Relaxed structures from a DFT study of Si on Ir's site at the 1/2⟨110⟩ edge dislocation in Ir (Fm-3m)

They can include metastable forms and reference structures, such as a clean host or a free molecule. Learned potentials proposed many of the starting structures, and made any amorphous part.

The defect in the dipole's cell (Ir743Si), relaxed in PBEsol with the first 508 atoms held:
744
Lattice="42.242 0 0 0.0701 26.5451 2.3458 0 0 9.383" pbc="T T T"
Ir 2.668 1.22 0.73
Ir 16.853 1.278 0.72
Ir 5.489 1.352 0.706
Ir 8.315 1.439 0.677
Ir 11.181 1.449 0.669
Ir 14.026 1.4 0.69
Ir 28.224 7.383 0.734
Ir 30.926 7.353 0.733
Ir 33.63 7.372 0.733
Ir 36.332 7.435 0.734
Ir 25.526 7.457 0.736
Ir 39.026 7.532 0.736
Ir 22.84 7.565 0.741
Ir 41.702 7.654 0.747
Ir 39.303 0.955 0.769
Ir 42.103 1.085 0.75
Ir 20.177 7.7 0.76
Ir 2.107 7.796 0.775
Ir 17.555 7.863 0.803
Ir 4.707 7.96 0.83
Ir 7.276 8.044 0.896
Ir 9.841 8.022 0.949
Ir 12.414 8.031 0.931
Ir 14.977 8.009 0.867
Ir 6.8 3.602 1.431
Ir 9.733 3.622 1.377
Ir 12.665 3.618 1.392
Ir 37.836 3.08 1.538
Ir 21.181 3.238 1.515
Ir 40.616 3.198 1.523
Ir 1.162 3.329 1.503
Ir 18.383 3.382 1.49
Ir 3.962 3.468 1.474
Ir 15.565 3.534 1.456
Ir 26.924 9.634 1.507
Ir 29.598 9.582 1.502
Ir 32.273 9.576 1.502
Ir 34.949 9.616 1.505
Ir 24.257 9.728 1.515
Ir 37.622 9.698 1.511
Ir 40.283 9.813 1.522
Ir 0.686 9.95 1.541
Ir 21.604 9.854 1.529
Ir 40.096 16.521 1.542
Ir 35.063 2.984 1.55
Ir 18.97 10.005 1.554
Ir 3.313 10.1 1.57
Ir 5.931 10.223 1.606
Ir 13.737 10.248 1.623
Ir 16.351 10.158 1.589
Ir 8.541 10.271 1.633
Ir 11.137 10.272 1.638
Ir 0.492 16.664 1.564
Ir 3.149 16.787 1.577
Ir 16.514 16.827 1.579
Ir 5.818 16.881 1.584
Ir 8.494 16.936 1.588
Ir 11.169 16.945 1.59
Ir 13.844 16.908 1.586
Ir 8.284 5.759 2.011
Ir 11.192 5.761 1.983
Ir 14.15 5.728 2.069
Ir 17.116 5.632 2.23
Ir 5.264 5.703 2.182
Ir 30.916 5.138 2.314
Ir 25.435 5.249 2.306
Ir 28.178 5.171 2.312
Ir 33.652 5.159 2.313
Ir 36.393 5.227 2.308
Ir 39.138 5.327 2.3
Ir 22.684 5.359 2.296
Ir 41.892 5.447 2.288
Ir 19.923 5.49 2.277
Ir 2.424 5.579 2.26
Ir 36.253 11.873 2.282
Ir 38.904 11.98 2.296
Ir 41.544 12.115 2.315
Ir 20.355 12.164 2.323
Ir 1.937 12.261 2.339
Ir 38.68 18.671 2.3
Ir 41.312 18.822 2.337
Ir 40.864 25.39 2.347
Ir 1.424 25.523 2.329
Ir 4.221 25.648 2.309
Ir 18.241 25.573 2.321
Ir 7.017 25.749 2.291
Ir 15.44 25.696 2.301
Ir 9.823 25.798 2.282
Ir 12.638 25.779 2.285
Ir 17.726 12.317 2.352
Ir 4.569 12.395 2.368
Ir 15.094 12.433 2.383
Ir 7.204 12.476 2.398
Ir 9.835 12.503 2.415
Ir 12.462 12.49 2.409
Ir 1.739 18.95 2.353
Ir 4.428 19.056 2.357
Ir 7.128 19.131 2.358
Ir 15.235 19.091 2.356
Ir 9.832 19.166 2.358
Ir 12.534 19.152 2.358
Ir 38.052 25.254 2.368
Ir 6.901 1.404 3.036
Ir 12.611 1.437 3.022
Ir 9.741 1.451 3.015
Ir 37.904 0.892 3.124
Ir 40.702 1.019 3.105
Ir 1.263 1.153 3.086
Ir 18.266 1.205 3.077
Ir 4.078 1.289 3.065
Ir 15.44 1.345 3.052
Ir 26.874 7.415 3.08
Ir 29.575 7.362 3.079
Ir 32.278 7.357 3.079
Ir 34.981 7.399 3.079
Ir 24.181 7.507 3.083
Ir 37.68 7.48 3.08
Ir 21.505 7.63 3.094
Ir 40.367 7.59 3.086
Ir 0.788 7.722 3.104
Ir 18.86 7.777 3.123
Ir 3.413 7.877 3.145
Ir 37.529 14.145 3.074
Ir 40.161 14.284 3.102
Ir 0.554 14.429 3.126
Ir 19.109 14.479 3.132
Ir 3.196 14.561 3.144
Ir 16.465 14.604 3.149
Ir 0.226 21.094 3.146
Ir 2.979 21.211 3.135
Ir 5.723 21.307 3.128
Ir 13.938 21.339 3.125
Ir 16.682 21.254 3.132
Ir 8.463 21.368 3.123
Ir 11.2 21.38 3.123
Ir 16.264 7.949 3.179
Ir 5.994 8.019 3.209
Ir 13.695 8.034 3.247
Ir 5.849 14.661 3.157
Ir 8.505 14.715 3.168
Ir 11.159 14.723 3.171
Ir 13.813 14.687 3.163
Ir 39.701 20.963 3.17
Ir 8.557 8.041 3.273
Ir 11.129 8.018 3.297
Ir 8.262 3.624 3.741
Ir 11.193 3.619 3.722
Ir 19.783 3.308 3.849
Ir 2.56 3.398 3.836
Ir 5.374 3.54 3.803
Ir 16.979 3.456 3.82
Ir 14.134 3.597 3.773
Ir 28.261 9.602 3.85
Ir 30.936 9.573 3.847
Ir 33.611 9.59 3.849
Ir 36.449 3.028 3.89
Ir 39.225 3.137 3.877
Ir 42.009 3.262 3.859
Ir 25.59 9.676 3.856
Ir 36.286 9.652 3.853
Ir 22.928 9.787 3.867
Ir 38.954 9.752 3.861
Ir 20.285 9.927 3.886
Ir 41.608 9.879 3.876
Ir 2.001 10.024 3.9
Ir 17.659 10.085 3.916
Ir 4.623 10.17 3.934
Ir 38.783 16.446 3.872
Ir 41.413 16.594 3.9
Ir 1.818 16.728 3.917
Ir 4.482 16.838 3.927
Ir 17.845 16.773 3.92
Ir 7.156 16.914 3.933
Ir 9.832 16.946 3.935
Ir 12.507 16.933 3.934
Ir 15.18 16.873 3.929
Ir 40.962 23.214 3.93
Ir 1.507 23.342 3.911
Ir 4.286 23.459 3.897
Ir 7.058 23.548 3.886
Ir 15.374 23.501 3.892
Ir 9.83 23.593 3.882
Ir 12.601 23.575 3.884
Ir 15.043 10.213 3.953
Ir 7.238 10.257 3.968
Ir 9.84 10.274 3.984
Ir 12.435 10.265 3.979
Ir 9.744 5.763 4.33
Ir 6.777 5.737 4.43
Ir 12.648 5.752 4.35
Ir 15.676 5.691 4.517
Ir 24.061 5.301 4.647
Ir 37.765 5.274 4.65
Ir 21.305 5.423 4.634
Ir 40.514 5.385 4.641
Ir 1.031 5.513 4.623
Ir 3.833 5.646 4.58
Ir 18.526 5.561 4.604
Ir 34.925 11.836 4.621
Ir 37.58 11.921 4.634
Ir 5.619 25.703 4.646
Ir 14.04 25.745 4.637
Ir 8.418 25.781 4.63
Ir 11.232 25.798 4.628
Ir 29.547 5.148 4.66
Ir 32.284 5.142 4.66
Ir 26.807 5.205 4.655
Ir 35.022 5.188 4.657
Ir 40.225 12.045 4.651
Ir 21.671 12.089 4.657
Ir 0.62 12.187 4.672
Ir 19.04 12.241 4.683
Ir 3.253 12.332 4.699
Ir 5.886 12.443 4.729
Ir 16.41 12.382 4.713
Ir 13.778 12.468 4.744
Ir 39.99 18.75 4.668
Ir 0.401 18.888 4.692
Ir 3.081 19.006 4.701
Ir 16.582 19.046 4.701
Ir 5.777 19.098 4.703
Ir 13.885 19.127 4.703
Ir 8.48 19.154 4.704
Ir 11.183 19.165 4.704
Ir 39.46 25.323 4.703
Ir 42.266 25.457 4.684
Ir 2.823 25.587 4.665
Ir 16.84 25.638 4.656
Ir 8.52 12.495 4.755
Ir 11.148 12.501 4.761
Ir 42.103 1.085 5.442
Ir 2.668 1.22 5.422
Ir 16.853 1.279 5.411
Ir 5.489 1.353 5.398
Ir 8.315 1.439 5.369
Ir 11.181 1.449 5.36
Ir 14.027 1.4 5.381
Ir 28.224 7.383 5.425
Ir 30.926 7.353 5.424
Ir 33.63 7.372 5.425
Ir 36.332 7.435 5.425
Ir 25.526 7.457 5.427
Ir 39.026 7.532 5.428
Ir 22.84 7.565 5.433
Ir 41.702 7.653 5.439
Ir 38.845 14.211 5.434
Ir 39.303 0.955 5.46
Ir 20.177 7.7 5.451
Ir 2.107 7.796 5.467
Ir 17.555 7.863 5.494
Ir 4.706 7.96 5.521
Ir 41.478 14.357 5.46
Ir 1.874 14.498 5.481
Ir 17.789 14.546 5.487
Ir 4.521 14.617 5.497
Ir 7.177 14.694 5.509
Ir 9.832 14.725 5.517
Ir 12.485 14.711 5.514
Ir 15.139 14.652 5.502
Ir 41.089 21.03 5.501
Ir 1.604 21.155 5.486
Ir 4.352 21.263 5.477
Ir 7.094 21.343 5.471
Ir 15.309 21.3 5.474
Ir 9.832 21.38 5.468
Ir 12.568 21.366 5.469
Ir 7.276 8.044 5.588
Ir 9.841 8.022 5.641
Ir 12.414 8.031 5.622
Ir 14.977 8.009 5.559
Ir 15.564 3.534 6.148
Ir 6.8 3.602 6.122
Ir 9.733 3.622 6.068
Ir 12.665 3.618 6.084
Ir 35.063 2.984 6.241
Ir 37.836 3.08 6.229
Ir 21.181 3.238 6.207
Ir 40.616 3.198 6.214
Ir 1.162 3.329 6.194
Ir 18.384 3.381 6.181
Ir 3.962 3.468 6.166
Ir 26.924 9.634 6.198
Ir 29.598 9.582 6.194
Ir 32.273 9.576 6.193
Ir 34.949 9.616 6.197
Ir 24.257 9.728 6.206
Ir 37.622 9.698 6.203
Ir 40.283 9.813 6.213
Ir 0.686 9.95 6.232
Ir 21.604 9.854 6.221
Ir 18.97 10.005 6.245
Ir 40.096 16.521 6.234
Ir 2.897 23.403 6.249
Ir 16.763 23.449 6.244
Ir 5.673 23.508 6.236
Ir 13.988 23.544 6.232
Ir 8.444 23.577 6.229
Ir 11.215 23.592 6.228
Ir 3.313 10.1 6.262
Ir 5.931 10.223 6.298
Ir 13.737 10.248 6.314
Ir 16.351 10.158 6.28
Ir 8.541 10.271 6.324
Ir 11.137 10.272 6.33
Ir 0.492 16.664 6.256
Ir 3.149 16.787 6.269
Ir 16.514 16.827 6.271
Ir 5.818 16.881 6.276
Ir 8.494 16.936 6.28
Ir 11.169 16.945 6.281
Ir 13.844 16.908 6.277
Ir 39.565 23.145 6.288
Ir 0.115 23.28 6.266
Ir 8.284 5.759 6.702
Ir 11.192 5.761 6.675
Ir 14.15 5.728 6.76
Ir 17.116 5.632 6.922
Ir 5.264 5.703 6.873
Ir 30.916 5.138 7.006
Ir 25.435 5.249 6.998
Ir 28.178 5.17 7.004
Ir 33.652 5.159 7.005
Ir 36.393 5.227 7
Ir 39.138 5.327 6.992
Ir 22.684 5.359 6.987
Ir 41.892 5.447 6.98
Ir 19.923 5.49 6.968
Ir 2.424 5.579 6.952
Ir 36.253 11.873 6.973
Ir 38.904 11.98 6.988
Ir 41.544 12.115 7.006
Ir 20.355 12.164 7.015
Ir 1.936 12.261 7.031
Ir 17.726 12.317 7.043
Ir 38.68 18.671 6.992
Ir 41.312 18.822 7.029
Ir 1.739 18.95 7.044
Ir 4.428 19.056 7.048
Ir 7.128 19.131 7.049
Ir 15.235 19.091 7.048
Ir 9.832 19.166 7.05
Ir 12.534 19.152 7.049
Ir 40.864 25.39 7.039
Ir 1.424 25.523 7.02
Ir 4.221 25.648 7.001
Ir 18.241 25.573 7.013
Ir 7.017 25.749 6.983
Ir 15.441 25.696 6.992
Ir 9.823 25.798 6.973
Ir 12.638 25.779 6.977
Ir 4.569 12.395 7.059
Ir 15.094 12.433 7.075
Ir 7.204 12.476 7.089
Ir 9.835 12.503 7.106
Ir 12.462 12.49 7.101
Ir 38.052 25.254 7.06
Ir 15.44 1.345 7.743
Ir 6.901 1.405 7.728
Ir 12.611 1.437 7.714
Ir 9.741 1.451 7.706
Ir 37.904 0.892 7.816
Ir 40.702 1.019 7.797
Ir 1.264 1.153 7.778
Ir 18.266 1.205 7.769
Ir 4.078 1.289 7.756
Ir 26.874 7.415 7.772
Ir 29.575 7.362 7.77
Ir 32.278 7.357 7.77
Ir 34.981 7.399 7.771
Ir 24.181 7.507 7.775
Ir 37.68 7.48 7.772
Ir 21.505 7.63 7.786
Ir 40.367 7.59 7.777
Ir 0.788 7.722 7.796
Ir 18.86 7.777 7.815
Ir 3.413 7.877 7.837
Ir 37.529 14.145 7.766
Ir 40.161 14.284 7.794
Ir 0.554 14.429 7.817
Ir 19.109 14.479 7.824
Ir 3.196 14.561 7.835
Ir 16.465 14.604 7.841
Ir 5.849 14.661 7.849
Ir 0.226 21.094 7.838
Ir 2.979 21.211 7.827
Ir 5.723 21.307 7.819
Ir 13.938 21.339 7.817
Ir 16.682 21.254 7.824
Ir 8.463 21.368 7.815
Ir 11.2 21.38 7.814
Ir 16.264 7.949 7.87
Ir 5.994 8.019 7.9
Ir 13.695 8.034 7.938
Ir 8.505 14.715 7.86
Ir 11.159 14.723 7.863
Ir 13.813 14.687 7.855
Ir 39.701 20.963 7.862
Ir 8.558 8.041 7.964
Ir 11.129 8.018 7.988
Ir 8.262 3.625 8.433
Ir 11.194 3.619 8.413
Ir 19.783 3.308 8.541
Ir 2.56 3.398 8.527
Ir 5.374 3.54 8.494
Ir 16.979 3.456 8.511
Ir 14.134 3.597 8.465
Ir 28.261 9.602 8.542
Ir 30.935 9.573 8.539
Ir 33.611 9.59 8.54
Ir 25.59 9.676 8.547
Ir 36.286 9.652 8.545
Ir 36.449 3.028 8.582
Ir 39.225 3.137 8.568
Ir 42.009 3.262 8.551
Ir 22.928 9.787 8.558
Ir 38.954 9.752 8.553
Ir 20.285 9.927 8.577
Ir 41.608 9.879 8.567
Ir 2.001 10.024 8.591
Ir 17.659 10.085 8.608
Ir 4.623 10.17 8.625
Ir 15.043 10.213 8.644
Ir 38.783 16.446 8.564
Ir 41.413 16.594 8.592
Ir 1.818 16.728 8.609
Ir 4.482 16.838 8.619
Ir 17.845 16.773 8.612
Ir 7.156 16.914 8.624
Ir 9.832 16.946 8.627
Ir 12.507 16.933 8.625
Ir 15.18 16.873 8.62
Ir 40.962 23.214 8.622
Ir 1.507 23.342 8.603
Ir 4.286 23.459 8.588
Ir 7.058 23.548 8.577
Ir 15.374 23.501 8.583
Ir 9.83 23.593 8.574
Ir 12.601 23.575 8.575
Ir 7.238 10.257 8.659
Ir 9.84 10.274 8.675
Ir 12.435 10.265 8.671
Ir 9.744 5.764 9.022
Ir 12.648 5.752 9.041
Ir 6.776 5.737 9.122
Ir 15.676 5.691 9.209
Ir 26.807 5.205 9.347
Ir 35.022 5.188 9.348
Ir 24.061 5.301 9.339
Ir 37.765 5.274 9.342
Ir 21.305 5.423 9.326
Ir 40.515 5.385 9.332
Ir 1.031 5.513 9.315
Ir 3.833 5.646 9.271
Ir 18.526 5.561 9.295
Ir 34.925 11.836 9.313
Ir 37.58 11.921 9.326
Ir 40.225 12.045 9.342
Ir 21.671 12.089 9.349
Ir 16.84 25.638 9.348
Ir 5.619 25.703 9.337
Ir 14.04 25.745 9.329
Ir 8.418 25.781 9.322
Ir 11.232 25.798 9.319
Ir 29.547 5.148 9.351
Ir 32.284 5.142 9.352
Ir 0.62 12.187 9.363
Ir 19.04 12.241 9.374
Ir 3.253 12.332 9.39
Ir 5.886 12.443 9.421
Ir 16.41 12.382 9.404
Ir 8.52 12.495 9.446
Ir 13.777 12.468 9.436
Ir 39.99 18.75 9.36
Ir 0.401 18.888 9.384
Ir 3.081 19.006 9.393
Ir 16.582 19.046 9.392
Ir 5.777 19.098 9.395
Ir 13.885 19.127 9.395
Ir 8.48 19.154 9.395
Ir 11.183 19.165 9.395
Ir 39.46 25.323 9.395
Ir 42.266 25.457 9.375
Ir 2.823 25.587 9.356
Ir 11.148 12.501 9.452
Ir 38.845 14.211 10.126
Ir 41.478 14.357 10.152
Ir 1.874 14.498 10.172
Ir 17.789 14.546 10.179
Ir 4.521 14.617 10.188
Ir 7.177 14.694 10.201
Ir 9.832 14.725 10.209
Ir 12.485 14.711 10.206
Ir 15.139 14.652 10.194
Ir 41.089 21.03 10.192
Ir 1.604 21.155 10.178
Ir 4.352 21.263 10.168
Ir 7.094 21.343 10.162
Ir 15.309 21.3 10.166
Ir 9.832 21.38 10.16
Ir 12.568 21.366 10.161
Ir 2.897 23.403 10.941
Ir 16.763 23.449 10.936
Ir 5.673 23.508 10.928
Ir 13.988 23.544 10.924
Ir 8.444 23.577 10.92
Ir 11.215 23.592 10.92
Ir 39.565 23.145 10.979
Ir 0.115 23.28 10.957
Ir 19.674 1.135 0.74
Ir 28.097 0.726 0.788
Ir 30.894 0.702 0.795
Ir 25.302 0.843 0.767
Ir 33.727 0.767 0.804
Ir 36.516 0.845 0.787
Ir 22.489 0.99 0.756
Ir 29.52 2.926 1.549
Ir 32.286 2.929 1.549
Ir 26.755 2.989 1.542
Ir 23.977 3.103 1.528
Ir 32.234 16.242 1.463
Ir 27.057 16.294 1.499
Ir 29.628 16.253 1.476
Ir 34.848 16.272 1.482
Ir 24.432 16.405 1.522
Ir 37.466 16.377 1.512
Ir 21.808 16.565 1.552
Ir 19.172 16.71 1.569
Ir 30.898 18.469 2.164
Ir 33.495 18.457 2.193
Ir 28.286 11.823 2.274
Ir 30.941 11.79 2.268
Ir 33.596 11.81 2.273
Ir 25.634 11.896 2.288
Ir 22.988 12.015 2.303
Ir 25.822 18.521 2.274
Ir 36.076 18.523 2.251
Ir 23.24 18.722 2.319
Ir 20.595 18.864 2.343
Ir 28.318 19.019 2.26
Ir 21.045 25.438 2.335
Ir 17.923 18.993 2.353
Ir 29.532 25.012 2.391
Ir 26.713 25.113 2.366
Ir 32.45 25.102 2.423
Ir 35.256 25.153 2.393
Ir 23.866 25.284 2.351
Ir 29.63 14.015 3.032
Ir 32.257 14.014 3.03
Ir 34.891 14.052 3.05
Ir 29.492 0.707 3.135
Ir 32.304 0.721 3.144
Ir 26.701 0.777 3.125
Ir 35.123 0.8 3.143
Ir 23.902 0.909 3.105
Ir 21.08 1.064 3.095
Ir 27.001 14.074 3.054
Ir 24.368 14.176 3.085
Ir 21.74 14.329 3.111
Ir 22.144 21.005 3.147
Ir 19.422 21.14 3.138
Ir 24.877 20.843 3.154
Ir 36.883 20.84 3.227
Ir 34.018 20.766 3.345
Ir 31.153 20.755 3.431
Ir 30.934 16.239 3.801
Ir 33.541 16.245 3.815
Ir 25.741 16.327 3.846
Ir 28.349 16.264 3.816
Ir 36.158 16.314 3.842
Si 28.092 20.819 3.822
Ir 28.137 2.95 3.891
Ir 30.903 2.919 3.894
Ir 33.671 2.949 3.893
Ir 25.367 3.041 3.881
Ir 22.585 3.164 3.866
Ir 23.124 16.491 3.885
Ir 20.493 16.641 3.907
Ir 26.605 22.883 3.932
Ir 23.725 23.113 3.933
Ir 20.932 23.264 3.917
Ir 18.151 23.392 3.904
Ir 29.479 22.802 3.988
Ir 32.546 22.905 4.04
Ir 35.371 22.965 3.991
Ir 38.174 23.078 3.954
Ir 29.662 18.506 4.495
Ir 32.229 18.457 4.521
Ir 26.96 11.85 4.626
Ir 29.614 11.8 4.615
Ir 32.267 11.795 4.616
Ir 24.31 11.952 4.64
Ir 27.098 18.452 4.594
Ir 34.794 18.475 4.566
Ir 24.543 18.645 4.65
Ir 37.374 18.59 4.622
Ir 21.918 18.795 4.679
Ir 19.262 18.932 4.696
Ir 28.128 25.048 4.73
Ir 25.279 25.198 4.702
Ir 36.66 25.202 4.726
Ir 22.449 25.365 4.688
Ir 19.642 25.508 4.674
Ir 30.998 25.048 4.753
Ir 33.854 25.118 4.754
Ir 22.489 0.99 5.448
Ir 19.674 1.135 5.433
Ir 28.317 14.04 5.385
Ir 30.943 14.015 5.374
Ir 33.574 14.025 5.385
Ir 25.685 14.116 5.417
Ir 36.21 14.092 5.407
Ir 23.055 14.255 5.445
Ir 28.095 0.721 5.484
Ir 30.898 0.709 5.489
Ir 25.298 0.844 5.462
Ir 33.72 0.761 5.491
Ir 36.516 0.843 5.479
Ir 20.425 14.404 5.467
Ir 26.289 20.741 5.532
Ir 23.532 20.94 5.511
Ir 38.308 20.896 5.533
Ir 20.786 21.076 5.486
Ir 18.046 21.2 5.48
Ir 35.434 20.797 5.636
Ir 29.655 20.747 5.814
Ir 32.508 20.746 5.774
Ir 29.518 2.927 6.239
Ir 32.288 2.93 6.241
Ir 26.755 2.99 6.232
Ir 23.976 3.104 6.22
Ir 32.24 16.237 6.156
Ir 27.048 16.287 6.188
Ir 29.645 16.257 6.161
Ir 34.85 16.27 6.174
Ir 24.432 16.407 6.216
Ir 37.469 16.376 6.203
Ir 21.809 16.565 6.243
Ir 19.171 16.709 6.26
Ir 25.139 23.023 6.283
Ir 36.774 23.013 6.315
Ir 22.33 23.192 6.27
Ir 19.539 23.33 6.256
Ir 28 22.822 6.36
Ir 31.068 22.895 6.373
Ir 33.938 22.922 6.364
Ir 30.945 18.497 6.846
Ir 28.383 18.506 6.89
Ir 33.515 18.456 6.886
Ir 36.085 18.521 6.942
Ir 28.287 11.828 6.962
Ir 30.941 11.792 6.96
Ir 33.595 11.81 6.966
Ir 25.635 11.897 6.98
Ir 22.989 12.015 6.995
Ir 25.827 18.543 6.966
Ir 23.233 18.718 7.011
Ir 20.594 18.866 7.035
Ir 17.924 18.993 7.045
Ir 23.861 25.287 7.045
Ir 21.045 25.439 7.026
Ir 29.547 25.033 7.074
Ir 26.7 25.108 7.05
Ir 32.429 25.088 7.103
Ir 35.254 25.151 7.084
Ir 29.632 14.023 7.724
Ir 32.258 14.016 7.722
Ir 27 14.077 7.747
Ir 34.892 14.051 7.741
Ir 29.495 0.71 7.831
Ir 32.317 0.735 7.843
Ir 26.697 0.784 7.816
Ir 35.119 0.799 7.831
Ir 23.898 0.914 7.8
Ir 21.082 1.063 7.786
Ir 24.368 14.18 7.776
Ir 21.74 14.329 7.802
Ir 22.153 21.006 7.84
Ir 19.423 21.141 7.83
Ir 24.904 20.845 7.859
Ir 36.887 20.84 7.919
Ir 33.973 20.773 8.054
Ir 31.103 20.75 8.154
Ir 28.171 20.763 8.207
Ir 30.941 16.245 8.504
Ir 33.544 16.245 8.508
Ir 28.353 16.261 8.524
Ir 36.16 16.314 8.533
Ir 30.901 2.92 8.586
Ir 25.368 3.043 8.572
Ir 28.137 2.952 8.585
Ir 33.679 2.958 8.588
Ir 22.582 3.168 8.558
Ir 25.741 16.338 8.552
Ir 23.122 16.487 8.577
Ir 20.494 16.641 8.598
Ir 26.536 22.889 8.634
Ir 23.73 23.115 8.63
Ir 38.176 23.079 8.646
Ir 20.936 23.264 8.609
Ir 18.15 23.392 8.595
Ir 29.633 22.896 8.738
Ir 32.497 22.919 8.723
Ir 35.372 22.961 8.68
Ir 29.659 18.539 9.211
Ir 32.231 18.453 9.219
Ir 26.96 11.848 9.317
Ir 29.613 11.799 9.306
Ir 32.263 11.805 9.309
Ir 24.314 11.962 9.334
Ir 27.117 18.474 9.275
Ir 34.796 18.477 9.258
Ir 24.542 18.631 9.336
Ir 37.374 18.592 9.315
Ir 21.92 18.795 9.371
Ir 19.262 18.932 9.387
Ir 28.122 25.051 9.405
Ir 33.85 25.117 9.438
Ir 25.291 25.196 9.393
Ir 36.659 25.202 9.416
Ir 22.45 25.366 9.381
Ir 19.642 25.508 9.365
Ir 31.003 25.077 9.456
Ir 28.314 14.041 10.079
Ir 30.938 14.023 10.069
Ir 33.573 14.028 10.077
Ir 25.686 14.121 10.11
Ir 36.209 14.094 10.1
Ir 23.052 14.253 10.137
Ir 20.424 14.404 10.158
Ir 23.549 20.937 10.196
Ir 38.312 20.896 10.225
Ir 20.793 21.076 10.176
Ir 18.048 21.2 10.172
Ir 26.344 20.745 10.255
Ir 35.443 20.801 10.319
Ir 29.757 20.838 10.459
Ir 32.549 20.756 10.455
Ir 19.539 23.329 10.946
Ir 27.966 22.823 10.965
Ir 33.951 22.931 11.044
Ir 25.159 23.019 10.993
Ir 36.777 23.015 11.006
Ir 22.333 23.191 10.962
Ir 31.131 22.921 11.115
